Relaxed structures from a DFT study of a single Cu adatom on diamond(111), with one H on each top C atom

They can include metastable forms and reference structures, such as a clean host or a free molecule. Learned potentials proposed many of the starting structures, and made any amorphous part.

A clean slab (C96H32), relaxed in r2SCAN+rVV10 with the first 48 atoms held:
128
Lattice="10.0616 0 0 -5.0308 8.7136 0 0 0 22.3" pbc="T T F"
H 1.258 0.726 2
H 3.773 0.726 2
H 6.288 0.726 2
H 8.804 0.726 2
H 0 2.905 2
H 2.515 2.905 2
H 5.031 2.905 2
H 7.546 2.905 2
H -1.258 5.083 2
H 1.258 5.083 2
H 3.773 5.083 2
H 6.288 5.083 2
H -2.515 7.261 2
H 0 7.261 2
H 2.515 7.261 2
H 5.031 7.261 2
C 1.258 0.726 3.101
C 3.773 0.726 3.101
C 6.288 0.726 3.101
C 8.804 0.726 3.101
C 0 2.905 3.101
C 2.515 2.905 3.101
C 5.031 2.905 3.101
C 7.546 2.905 3.101
C -1.258 5.083 3.101
C 1.258 5.083 3.101
C 3.773 5.083 3.101
C 6.288 5.083 3.101
C -2.515 7.261 3.101
C 0 7.261 3.101
C 2.515 7.261 3.101
C 5.031 7.261 3.101
C 0 0 3.615
C 2.515 0 3.615
C 5.031 0 3.615
C 7.546 0 3.615
C -1.258 2.178 3.615
C 1.258 2.178 3.615
C 3.773 2.178 3.615
C 6.288 2.178 3.615
C -2.515 4.357 3.615
C 0 4.357 3.615
C 2.515 4.357 3.615
C 5.031 4.357 3.615
C -3.773 6.535 3.615
C -1.258 6.535 3.615
C 1.258 6.535 3.615
C 3.773 6.535 3.615
C 0 0 5.155
C 2.515 0 5.155
C 5.031 0 5.155
C 7.546 0 5.155
C -1.258 2.178 5.155
C 1.258 2.178 5.155
C 3.773 2.178 5.155
C 6.288 2.178 5.155
C -2.515 4.357 5.155
C 0 4.357 5.155
C 2.515 4.357 5.155
C 5.031 4.357 5.155
C -3.773 6.535 5.155
C -1.258 6.535 5.155
C 1.258 6.535 5.155
C 3.773 6.535 5.155
C 0 1.452 5.667
C 2.515 1.452 5.667
C 5.031 1.452 5.667
C 7.546 1.452 5.667
C -1.258 3.631 5.667
C 1.258 3.631 5.667
C 3.773 3.631 5.667
C 6.289 3.631 5.667
C -2.515 5.809 5.667
C 0 5.809 5.667
C 2.515 5.809 5.667
C 5.031 5.809 5.667
C -3.773 7.987 5.667
C -1.258 7.987 5.667
C 1.258 7.987 5.667
C 3.773 7.987 5.667
C 0 1.452 7.215
C 2.515 1.452 7.215
C 5.031 1.452 7.215
C 7.546 1.452 7.215
C -1.258 3.631 7.215
C 1.258 3.631 7.215
C 3.773 3.631 7.215
C 6.289 3.631 7.215
C -2.515 5.809 7.215
C 0 5.809 7.215
C 2.515 5.809 7.215
C 5.031 5.809 7.215
C -3.773 7.987 7.215
C -1.258 7.987 7.215
C 1.258 7.987 7.215
C 3.773 7.987 7.215
C 1.258 0.726 7.702
C 3.773 0.726 7.702
C 6.288 0.726 7.702
C 8.804 0.726 7.702
C 0 2.905 7.702
C 2.515 2.905 7.702
C 5.031 2.905 7.702
C 7.546 2.905 7.702
C -1.258 5.083 7.702
C 1.258 5.083 7.702
C 3.773 5.083 7.702
C 6.288 5.083 7.702
C -2.515 7.261 7.702
C 0 7.261 7.702
C 2.515 7.261 7.702
C 5.031 7.261 7.702
H 1.258 0.726 8.806
H 3.773 0.726 8.806
H 6.288 0.726 8.806
H 8.804 0.726 8.806
H 0 2.905 8.806
H 2.515 2.905 8.806
H 5.031 2.905 8.806
H 7.546 2.905 8.806
H -1.258 5.083 8.806
H 1.258 5.083 8.806
H 3.773 5.083 8.806
H 6.288 5.083 8.806
H -2.515 7.261 8.806
H 0 7.261 8.806
H 2.515 7.261 8.806
H 5.031 7.261 8.806

A clean slab (C96H32), relaxed in rev-vdW-DF2 with the first 48 atoms held:
128
Lattice="10.0616 0 0 -5.0308 8.7136 0 0 0 22.3" pbc="T T F"
H 1.258 0.726 2
H 3.773 0.726 2
H 6.288 0.726 2
H 8.804 0.726 2
H 0 2.905 2
H 2.515 2.905 2
H 5.031 2.905 2
H 7.546 2.905 2
H -1.258 5.083 2
H 1.258 5.083 2
H 3.773 5.083 2
H 6.288 5.083 2
H -2.515 7.261 2
H 0 7.261 2
H 2.515 7.261 2
H 5.031 7.261 2
C 1.258 0.726 3.101
C 3.773 0.726 3.101
C 6.288 0.726 3.101
C 8.804 0.726 3.101
C 0 2.905 3.101
C 2.515 2.905 3.101
C 5.031 2.905 3.101
C 7.546 2.905 3.101
C -1.258 5.083 3.101
C 1.258 5.083 3.101
C 3.773 5.083 3.101
C 6.288 5.083 3.101
C -2.515 7.261 3.101
C 0 7.261 3.101
C 2.515 7.261 3.101
C 5.031 7.261 3.101
C 0 0 3.615
C 2.515 0 3.615
C 5.031 0 3.615
C 7.546 0 3.615
C -1.258 2.178 3.615
C 1.258 2.178 3.615
C 3.773 2.178 3.615
C 6.288 2.178 3.615
C -2.515 4.357 3.615
C 0 4.357 3.615
C 2.515 4.357 3.615
C 5.031 4.357 3.615
C -3.773 6.535 3.615
C -1.258 6.535 3.615
C 1.258 6.535 3.615
C 3.773 6.535 3.615
C 0 0 5.16
C 2.515 0 5.16
C 5.031 0 5.16
C 7.546 0 5.16
C -1.258 2.178 5.16
C 1.258 2.178 5.16
C 3.773 2.178 5.16
C 6.288 2.178 5.16
C -2.515 4.357 5.16
C 0 4.357 5.16
C 2.515 4.357 5.16
C 5.031 4.357 5.16
C -3.773 6.535 5.16
C -1.258 6.535 5.16
C 1.258 6.535 5.16
C 3.773 6.535 5.16
C 0 1.452 5.673
C 2.515 1.452 5.673
C 5.031 1.452 5.673
C 7.546 1.452 5.673
C -1.258 3.631 5.673
C 1.258 3.631 5.673
C 3.773 3.631 5.673
C 6.289 3.631 5.673
C -2.515 5.809 5.673
C 0 5.809 5.673
C 2.515 5.809 5.673
C 5.031 5.809 5.673
C -3.773 7.987 5.673
C -1.258 7.987 5.673
C 1.258 7.987 5.673
C 3.773 7.987 5.673
C 0 1.452 7.225
C 2.515 1.452 7.225
C 5.031 1.452 7.225
C 7.546 1.452 7.225
C -1.258 3.631 7.225
C 1.258 3.631 7.225
C 3.773 3.631 7.225
C 6.289 3.631 7.225
C -2.515 5.809 7.225
C 0 5.809 7.225
C 2.515 5.809 7.225
C 5.031 5.809 7.225
C -3.773 7.987 7.225
C -1.258 7.987 7.225
C 1.258 7.987 7.225
C 3.773 7.987 7.225
C 1.258 0.726 7.714
C 3.773 0.726 7.714
C 6.288 0.726 7.714
C 8.804 0.726 7.714
C 0 2.905 7.714
C 2.515 2.905 7.714
C 5.031 2.905 7.714
C 7.546 2.905 7.714
C -1.258 5.083 7.714
C 1.258 5.083 7.714
C 3.773 5.083 7.714
C 6.288 5.083 7.714
C -2.515 7.261 7.714
C 0 7.261 7.714
C 2.515 7.261 7.714
C 5.031 7.261 7.714
H 1.258 0.726 8.827
H 3.773 0.726 8.827
H 6.288 0.726 8.827
H 8.804 0.726 8.827
H 0 2.905 8.827
H 2.515 2.905 8.827
H 5.031 2.905 8.827
H 7.546 2.905 8.827
H -1.258 5.083 8.827
H 1.258 5.083 8.827
H 3.773 5.083 8.827
H 6.288 5.083 8.827
H -2.515 7.261 8.827
H 0 7.261 8.827
H 2.515 7.261 8.827
H 5.031 7.261 8.827

A clean slab (C96H32), relaxed in PBEsol with the first 48 atoms held:
128
Lattice="10.0616 0 0 -5.0308 8.7136 0 0 0 22.3" pbc="T T F"
H 1.258 0.726 2
H 3.773 0.726 2
H 6.288 0.726 2
H 8.804 0.726 2
H 0 2.905 2
H 2.515 2.905 2
H 5.031 2.905 2
H 7.546 2.905 2
H -1.258 5.083 2
H 1.258 5.083 2
H 3.773 5.083 2
H 6.288 5.083 2
H -2.515 7.261 2
H 0 7.261 2
H 2.515 7.261 2
H 5.031 7.261 2
C 1.258 0.726 3.101
C 3.773 0.726 3.101
C 6.288 0.726 3.101
C 8.804 0.726 3.101
C 0 2.905 3.101
C 2.515 2.905 3.101
C 5.031 2.905 3.101
C 7.546 2.905 3.101
C -1.258 5.083 3.101
C 1.258 5.083 3.101
C 3.773 5.083 3.101
C 6.288 5.083 3.101
C -2.515 7.261 3.101
C 0 7.261 3.101
C 2.515 7.261 3.101
C 5.031 7.261 3.101
C 0 0 3.615
C 2.515 0 3.615
C 5.031 0 3.615
C 7.546 0 3.615
C -1.258 2.178 3.615
C 1.258 2.178 3.615
C 3.773 2.178 3.615
C 6.288 2.178 3.615
C -2.515 4.357 3.615
C 0 4.357 3.615
C 2.515 4.357 3.615
C 5.031 4.357 3.615
C -3.773 6.535 3.615
C -1.258 6.535 3.615
C 1.258 6.535 3.615
C 3.773 6.535 3.615
C 0 0 5.153
C 2.515 0 5.153
C 5.031 0 5.153
C 7.546 0 5.153
C -1.258 2.178 5.153
C 1.258 2.178 5.153
C 3.773 2.178 5.153
C 6.288 2.178 5.153
C -2.515 4.357 5.153
C 0 4.357 5.153
C 2.515 4.357 5.153
C 5.031 4.357 5.153
C -3.773 6.535 5.153
C -1.258 6.535 5.153
C 1.258 6.535 5.153
C 3.773 6.535 5.153
C 0 1.452 5.664
C 2.515 1.452 5.664
C 5.031 1.452 5.664
C 7.546 1.452 5.664
C -1.258 3.631 5.664
C 1.258 3.631 5.664
C 3.773 3.631 5.664
C 6.289 3.631 5.664
C -2.515 5.809 5.664
C 0 5.809 5.664
C 2.515 5.809 5.664
C 5.031 5.809 5.664
C -3.773 7.987 5.664
C -1.258 7.987 5.664
C 1.258 7.987 5.664
C 3.773 7.987 5.664
C 0 1.452 7.209
C 2.515 1.452 7.209
C 5.031 1.452 7.209
C 7.546 1.452 7.209
C -1.258 3.631 7.209
C 1.258 3.631 7.209
C 3.773 3.631 7.209
C 6.289 3.631 7.209
C -2.515 5.809 7.209
C 0 5.809 7.209
C 2.515 5.809 7.209
C 5.031 5.809 7.209
C -3.773 7.987 7.209
C -1.258 7.987 7.209
C 1.258 7.987 7.209
C 3.773 7.987 7.209
C 1.258 0.726 7.694
C 3.773 0.726 7.694
C 6.288 0.726 7.694
C 8.804 0.726 7.694
C 0 2.905 7.694
C 2.515 2.905 7.694
C 5.031 2.905 7.694
C 7.546 2.905 7.694
C -1.258 5.083 7.694
C 1.258 5.083 7.694
C 3.773 5.083 7.694
C 6.288 5.083 7.694
C -2.515 7.261 7.694
C 0 7.261 7.694
C 2.515 7.261 7.694
C 5.031 7.261 7.694
H 1.258 0.726 8.808
H 3.773 0.726 8.808
H 6.288 0.726 8.808
H 8.804 0.726 8.808
H 0 2.905 8.808
H 2.515 2.905 8.808
H 5.031 2.905 8.808
H 7.546 2.905 8.808
H -1.258 5.083 8.808
H 1.258 5.083 8.808
H 3.773 5.083 8.808
H 6.288 5.083 8.808
H -2.515 7.261 8.808
H 0 7.261 8.808
H 2.515 7.261 8.808
H 5.031 7.261 8.808
